Relaxed surfaces of Cr2Mo3O12 (Pbcn)

Miller indices refer to the conventional cell with roughly a = 12.8 Å, b = 9.2 Å, c = 9.3 Å. A slab's termination, or an adsorbate's site, needn't be the most stable one. Unless it was free, the lattice is the bulk crystal's, which may come from another functional.

A (100) slab with O added as an adsorbate (Cr8Mo12O49, net moment 2 μB), relaxed in r2SCAN with the first 34 atoms held:
69
Lattice="9.2071 0 0 0 9.2866 0 0 0 27.068" pbc="T T F"
O 2.977 0.183 6.024
O 6.242 4.84 6.023
O 3.352 2.885 6.876
O 5.842 7.539 6.876
O 5.484 0.899 7.217
Mo 3.699 1.146 7.209
O 3.734 5.529 7.227
Mo 5.515 5.796 7.21
Cr 2.392 4.293 7.693
Cr 6.812 8.938 7.696
O 0.83 3.119 7.807
O 8.359 7.746 7.82
O 8.03 1.107 8.107
O 1.188 5.76 8.105
O 3.042 0.713 8.808
O 6.185 5.373 8.806
Mo 8.99 2.304 8.971
Mo 0.218 6.944 8.976
O 2.908 3.992 9.463
O 6.281 8.652 9.465
O 7.952 3.47 9.785
O 1.245 8.122 9.783
O 0.8 1.522 10.185
O 8.428 6.148 10.198
Cr 2.293 0.294 10.532
Cr 6.917 4.939 10.532
O 5.417 3.721 10.87
O 3.78 8.35 10.883
Mo 3.674 3.496 10.989
Mo 5.527 8.146 10.993
O 3.33 1.794 11.296
O 5.892 6.449 11.296
O 3.032 4.503 12.274
O 6.164 9.159 12.278
O 7.64 4.524 12.282
O 1.562 9.147 12.285
O 7.907 1.799 13.282
O 1.264 6.441 13.288
Mo 8.262 3.519 13.592
Mo 0.926 8.147 13.574
O 0.822 3.73 13.747
O 8.392 8.371 13.696
Cr 6.906 0.313 14.022
Cr 2.304 4.935 14.031
O 3.794 6.217 14.317
O 5.374 1.494 14.381
O 3.433 3.532 14.828
O 5.886 8.098 14.791
O 7.474 4.008 15.055
O 1.697 8.67 15.094
Mo 4.441 2.329 15.616
Mo 4.819 6.935 15.553
O 7.64 0.743 15.769
O 1.613 5.374 15.786
O 5.726 5.665 16.389
O 3.439 1.156 16.473
O 3.777 7.769 16.716
O 5.569 3.062 16.779
Cr 2.23 8.96 16.85
O 8.226 5.648 17.152
O 0.88 0.911 17.334
Mo 8.331 1.278 17.309
Cr 6.861 4.413 17.286
Mo 0.829 5.827 17.309
O 8.111 3.079 17.517
O 1.233 7.549 17.647
O 7.552 0.455 18.557
O 1.427 4.862 18.552
O 6.37 4.642 18.722

A (100) slab with O added as an adsorbate (Cr8Mo12O49, net moment 2 μB), relaxed in HSE06+D4 with the first 34 atoms held:
69
Lattice="9.2071 0 0 0 9.2866 0 0 0 27.068" pbc="T T F"
O 2.977 0.183 6.024
O 6.242 4.84 6.023
O 3.352 2.885 6.876
O 5.842 7.539 6.876
O 5.484 0.899 7.217
Mo 3.699 1.146 7.209
O 3.734 5.529 7.227
Mo 5.515 5.796 7.21
Cr 2.392 4.293 7.693
Cr 6.812 8.938 7.696
O 0.83 3.119 7.807
O 8.359 7.746 7.82
O 8.03 1.107 8.107
O 1.188 5.76 8.105
O 3.042 0.713 8.808
O 6.185 5.373 8.806
Mo 8.99 2.304 8.971
Mo 0.218 6.944 8.976
O 2.908 3.992 9.463
O 6.281 8.652 9.465
O 7.952 3.47 9.785
O 1.245 8.122 9.783
O 0.8 1.522 10.185
O 8.428 6.148 10.198
Cr 2.293 0.294 10.532
Cr 6.917 4.939 10.532
O 5.417 3.721 10.87
O 3.78 8.35 10.883
Mo 3.674 3.496 10.989
Mo 5.527 8.146 10.993
O 3.33 1.794 11.296
O 5.892 6.449 11.296
O 3.032 4.503 12.274
O 6.164 9.159 12.278
O 7.651 4.508 12.267
O 1.551 9.132 12.273
O 7.907 1.812 13.296
O 1.268 6.457 13.302
Mo 8.262 3.522 13.573
Mo 0.925 8.15 13.557
O 0.804 3.739 13.737
O 8.408 8.376 13.684
Cr 6.909 0.309 14.014
Cr 2.302 4.929 14.024
O 3.813 6.194 14.312
O 5.363 1.481 14.371
O 3.424 3.499 14.786
O 5.883 8.078 14.751
O 7.466 4.03 15.005
O 1.705 8.69 15.044
Mo 4.826 6.935 15.52
Mo 4.435 2.326 15.578
O 7.627 0.711 15.77
O 1.634 5.342 15.788
O 3.445 1.173 16.447
O 5.743 5.695 16.361
O 5.555 3.091 16.703
O 3.79 7.78 16.656
Cr 2.238 8.968 16.805
O 8.245 5.639 17.086
Cr 6.877 4.413 17.203
O 0.875 0.91 17.281
Mo 8.34 1.276 17.27
Mo 0.83 5.831 17.269
O 8.113 3.067 17.42
O 1.229 7.545 17.567
O 7.579 0.494 18.537
O 1.405 4.9 18.531
O 6.409 4.617 18.63
